Relaxed surfaces of CrGa2 (I4/mmm)

Miller indices refer to the conventional cell with roughly a = 3.3 Å, c = 8.5 Å. A slab's termination, or an adsorbate's site, needn't be the most stable one. Unless it was free, the lattice is the bulk crystal's, which may come from another functional.

A (110) slab (4 Cr and 8 Ga atoms), relaxed in RPBE:
12
Lattice="4.8348 0 0 -2.4174 4.4105 0 0 0 21.1758" pbc="T T F"
Ga 0 1.517 6.962
Ga 2.417 2.894 6.962
Cr 2.417 0 7.282
Cr 0 0 9.414
Ga 2.417 1.523 9.44
Ga 0 2.888 9.44
Ga 0 1.523 11.736
Ga 2.417 2.888 11.736
Cr 2.417 0 11.762
Cr 0 0 13.894
Ga 2.417 1.517 14.214
Ga 0 2.894 14.214
